Relaxed structures from a DFT study of SiH2OC(CH3)(CHC(CH3)(O)) adsorbed on Mo(110)

They can include metastable forms and reference structures, such as a clean host or a free molecule. Learned potentials proposed many of the starting structures, and made any amorphous part.

A slab (C5H9Mo64O2Si), relaxed in rev-vdW-DF2 with the first 32 atoms held:
81
Lattice="10.9074 0 0 -3.6358 10.2836 0 0 0 25" pbc="T T F"
Mo 0 0 6
Mo 2.727 0 6
Mo 5.454 0 6
Mo 8.181 0 6
Mo -0.909 2.571 6
Mo 1.818 2.571 6
Mo 4.545 2.571 6
Mo 7.272 2.571 6
Mo -1.818 5.142 6
Mo 0.909 5.142 6
Mo 3.636 5.142 6
Mo 6.363 5.142 6
Mo -2.727 7.713 6
Mo 0 7.713 6
Mo 2.727 7.713 6
Mo 5.454 7.713 6
Mo 0.909 1.285 8.226
Mo 3.636 1.285 8.226
Mo 6.363 1.285 8.226
Mo 9.089 1.285 8.226
Mo 0 3.856 8.226
Mo 2.727 3.856 8.226
Mo 5.454 3.856 8.226
Mo 8.181 3.856 8.226
Mo -0.909 6.427 8.226
Mo 1.818 6.427 8.226
Mo 4.545 6.427 8.226
Mo 7.272 6.427 8.226
Mo -1.818 8.998 8.226
Mo 0.909 8.998 8.226
Mo 3.636 8.998 8.226
Mo 6.363 8.998 8.226
Mo -1.796 5.148 10.445
Mo 3.662 5.167 10.418
Mo 1.786 10.277 10.445
Mo 4.505 10.266 10.434
Mo 1.823 2.56 10.464
Mo 4.555 2.571 10.477
Mo 7.279 2.556 10.494
Mo 9.994 2.572 10.489
Mo 0.926 5.145 10.468
Mo 6.388 5.131 10.478
Mo -2.719 7.711 10.457
Mo 0.001 7.71 10.461
Mo 2.723 7.709 10.47
Mo 5.469 7.704 10.463
Mo -0.916 10.277 10.454
Mo 7.24 10.277 10.463
Mo 0.934 1.27 12.624
Mo -0.026 3.911 12.607
Mo 2.815 3.897 12.632
Mo 5.413 3.914 12.635
Mo -0.89 6.417 12.607
Mo 4.589 6.421 12.596
Mo 7.301 6.444 12.613
Mo 1.829 6.456 12.601
Mo 6.37 8.949 12.599
Mo -1.806 8.994 12.602
Mo 0.908 9.016 12.604
Mo 3.644 8.99 12.562
Mo 3.634 1.241 12.688
Mo 9.118 1.21 12.723
Mo 6.386 1.28 12.663
Mo 8.23 3.906 12.693
O 6.741 2.938 14.072
O 0.429 2.546 14.418
H 2.322 4.056 14.437
C 8.968 2.472 14.54
C 7.606 1.89 14.573
Si 2.319 2.382 14.591
C 10.191 1.672 14.688
H 9.024 3.557 14.839
H 5.967 0.946 15.616
H 0.483 0.201 15.704
C 7.02 1.212 15.791
C 10.455 0.762 15.857
H 9.652 0.022 15.957
H 7.562 0.285 16.015
H 2.406 2.282 16.084
H 7.075 1.882 16.669
H -0.377 1.335 16.799

A slab (C5H9Mo64O2Si), relaxed in rev-vdW-DF2 with the first 32 atoms held:
81
Lattice="10.9074 0 0 -3.6358 10.2836 0 0 0 25" pbc="T T F"
Mo 0 0 6
Mo 2.727 0 6
Mo 5.454 0 6
Mo 8.181 0 6
Mo -0.909 2.571 6
Mo 1.818 2.571 6
Mo 4.545 2.571 6
Mo 7.272 2.571 6
Mo -1.818 5.142 6
Mo 0.909 5.142 6
Mo 3.636 5.142 6
Mo 6.363 5.142 6
Mo -2.727 7.713 6
Mo 0 7.713 6
Mo 2.727 7.713 6
Mo 5.454 7.713 6
Mo 0.909 1.285 8.226
Mo 3.636 1.285 8.226
Mo 6.363 1.285 8.226
Mo 9.089 1.285 8.226
Mo 0 3.856 8.226
Mo 2.727 3.856 8.226
Mo 5.454 3.856 8.226
Mo 8.181 3.856 8.226
Mo -0.909 6.427 8.226
Mo 1.818 6.427 8.226
Mo 4.545 6.427 8.226
Mo 7.272 6.427 8.226
Mo -1.818 8.998 8.226
Mo 0.909 8.998 8.226
Mo 3.636 8.998 8.226
Mo 6.363 8.998 8.226
Mo 4.526 2.543 10.422
Mo 0.922 5.17 10.434
Mo 6.358 5.156 10.449
Mo 0.027 7.725 10.438
Mo 5.461 7.727 10.447
Mo 4.553 10.275 10.449
Mo 2.715 0.003 10.463
Mo 10.899 0.005 10.469
Mo 1.801 2.577 10.465
Mo 7.265 2.559 10.465
Mo 9.981 2.575 10.507
Mo -1.801 5.138 10.503
Mo 3.644 5.136 10.452
Mo -2.696 7.715 10.461
Mo 2.748 7.711 10.477
Mo 1.824 10.275 10.471
Mo 0.956 1.246 12.624
Mo 6.335 1.225 12.579
Mo 3.623 1.267 12.591
Mo 5.411 3.791 12.617
Mo 8.097 3.821 12.632
Mo 2.689 3.862 12.6
Mo 1.864 6.43 12.591
Mo 7.241 6.438 12.584
Mo -1.818 9.002 12.604
Mo 0.883 8.967 12.586
Mo 3.663 9.007 12.61
Mo 6.354 9.024 12.599
Mo 9.138 1.303 12.679
Mo 0.127 3.897 12.715
Mo -0.94 6.406 12.719
Mo 4.562 6.448 12.702
O 8.996 2.804 14.248
O 7.716 5.218 14.366
H 5.791 3.668 14.46
Si 5.84 5.331 14.607
C -0.751 3.459 14.702
C -0.776 4.928 14.73
C -1.91 5.881 14.673
H 0.046 5.321 15.338
H 0.136 1.668 15.513
H 8.078 7.59 15.619
C -0.043 2.716 15.806
C -2.056 6.836 15.832
H 0.926 3.18 16.033
H -1.107 7.367 15.996
H 5.79 5.431 16.101
H -0.663 2.715 16.722
H 8.585 6.298 16.761

A slab (C5H9Mo64O2Si), relaxed in rev-vdW-DF2 with the first 32 atoms held:
81
Lattice="10.9074 0 0 -3.6358 10.2836 0 0 0 25" pbc="T T F"
Mo 0 0 6
Mo 2.727 0 6
Mo 5.454 0 6
Mo 8.181 0 6
Mo -0.909 2.571 6
Mo 1.818 2.571 6
Mo 4.545 2.571 6
Mo 7.272 2.571 6
Mo -1.818 5.142 6
Mo 0.909 5.142 6
Mo 3.636 5.142 6
Mo 6.363 5.142 6
Mo -2.727 7.713 6
Mo 0 7.713 6
Mo 2.727 7.713 6
Mo 5.454 7.713 6
Mo 0.909 1.285 8.226
Mo 3.636 1.285 8.226
Mo 6.363 1.285 8.226
Mo 9.089 1.285 8.226
Mo 0 3.856 8.226
Mo 2.727 3.856 8.226
Mo 5.454 3.856 8.226
Mo 8.181 3.856 8.226
Mo -0.909 6.427 8.226
Mo 1.818 6.427 8.226
Mo 4.545 6.427 8.226
Mo 7.272 6.427 8.226
Mo -1.818 8.998 8.226
Mo 0.909 8.998 8.226
Mo 3.636 8.998 8.226
Mo 6.363 8.998 8.226
Mo 1.789 2.557 10.446
Mo 4.522 2.567 10.432
Mo 9.976 2.555 10.437
Mo -2.707 7.726 10.446
Mo 2.736 7.722 10.443
Mo 2.731 0.002 10.46
Mo 5.456 0.003 10.463
Mo 8.175 0.005 10.468
Mo 7.257 2.584 10.474
Mo 0.915 5.14 10.484
Mo 3.631 5.137 10.459
Mo 9.081 5.138 10.493
Mo 6.373 5.166 10.457
Mo 0.004 7.716 10.465
Mo 5.469 7.727 10.456
Mo 7.272 10.276 10.472
Mo 0.912 1.271 12.598
Mo 3.623 1.295 12.595
Mo 6.355 1.255 12.613
Mo 9.065 1.296 12.593
Mo 5.453 3.806 12.65
Mo 4.462 6.51 12.573
Mo -1.826 8.998 12.617
Mo 0.905 8.992 12.598
Mo 3.636 9.032 12.617
Mo 6.379 8.975 12.597
Mo -0.016 3.834 12.657
Mo 2.803 3.82 12.682
Mo 8.205 3.817 12.658
Mo 7.253 6.437 12.673
Mo -0.921 6.474 12.675
Mo 1.792 6.467 12.687
O 6.831 4.884 14.101
C 4.43 4.988 14.424
H 0.389 3.761 14.495
H 4.547 6.131 14.571
C 5.682 4.262 14.719
Si 0.369 5.404 14.659
C 3.039 4.528 14.78
O 2.132 5.695 14.797
H 7.024 2.952 15.723
H 3.346 2.727 15.923
C 6.069 3.461 15.924
C 2.82 3.684 16.014
H 1.754 3.443 16.135
H -0.076 5.521 16.084
H 5.326 2.694 16.164
H 6.198 4.114 16.806
H 3.162 4.203 16.928

A slab (C5H9Mo64O2Si), relaxed in rev-vdW-DF2 with the first 32 atoms held:
81
Lattice="10.9074 0 0 -3.6358 10.2836 0 0 0 25" pbc="T T F"
Mo 0 0 6
Mo 2.727 0 6
Mo 5.454 0 6
Mo 8.181 0 6
Mo -0.909 2.571 6
Mo 1.818 2.571 6
Mo 4.545 2.571 6
Mo 7.272 2.571 6
Mo -1.818 5.142 6
Mo 0.909 5.142 6
Mo 3.636 5.142 6
Mo 6.363 5.142 6
Mo -2.727 7.713 6
Mo 0 7.713 6
Mo 2.727 7.713 6
Mo 5.454 7.713 6
Mo 0.909 1.285 8.226
Mo 3.636 1.285 8.226
Mo 6.363 1.285 8.226
Mo 9.089 1.285 8.226
Mo 0 3.856 8.226
Mo 2.727 3.856 8.226
Mo 5.454 3.856 8.226
Mo 8.181 3.856 8.226
Mo -0.909 6.427 8.226
Mo 1.818 6.427 8.226
Mo 4.545 6.427 8.226
Mo 7.272 6.427 8.226
Mo -1.818 8.998 8.226
Mo 0.909 8.998 8.226
Mo 3.636 8.998 8.226
Mo 6.363 8.998 8.226
Mo 0.026 0.009 10.448
Mo 2.747 0.021 10.443
Mo 3.624 5.116 10.433
Mo 5.457 7.695 10.449
Mo 1.813 2.576 10.469
Mo 4.554 2.563 10.477
Mo 7.274 2.563 10.455
Mo 9.994 2.567 10.458
Mo 0.898 5.148 10.467
Mo 6.349 5.129 10.462
Mo 9.083 5.153 10.475
Mo -0.009 7.719 10.463
Mo 2.725 7.705 10.46
Mo 8.165 7.715 10.457
Mo 1.826 10.276 10.459
Mo 4.559 10.259 10.486
Mo 0.901 1.298 12.59
Mo 3.647 1.289 12.587
Mo 6.381 1.293 12.611
Mo 9.085 1.295 12.608
Mo -0.002 3.838 12.619
Mo 2.704 3.848 12.577
Mo 5.48 3.846 12.613
Mo 8.229 3.827 12.604
Mo -0.936 6.401 12.643
Mo 1.786 6.425 12.605
Mo 4.48 6.403 12.595
Mo -1.791 9.036 12.642
Mo 0.943 8.985 12.602
Mo 3.603 9.045 12.647
Mo 7.297 6.391 12.711
Mo 6.352 8.992 12.71
O 5.796 5.981 14.237
C 5.002 8.284 14.527
H -1.723 9.213 14.48
C 4.788 6.824 14.705
Si -2.413 7.703 14.705
H 4.066 8.847 14.803
C 6.216 8.983 14.964
H 8.911 0.645 15.241
O 7.16 8.163 15.63
C 9.704 0.018 15.691
H 10.646 0.584 15.682
H 3.802 5.235 15.764
H -1.534 7.143 15.786
C 4.029 6.304 15.889
H 3.083 6.852 16.012
H 5.79 10.115 16.747
H 4.629 6.435 16.808
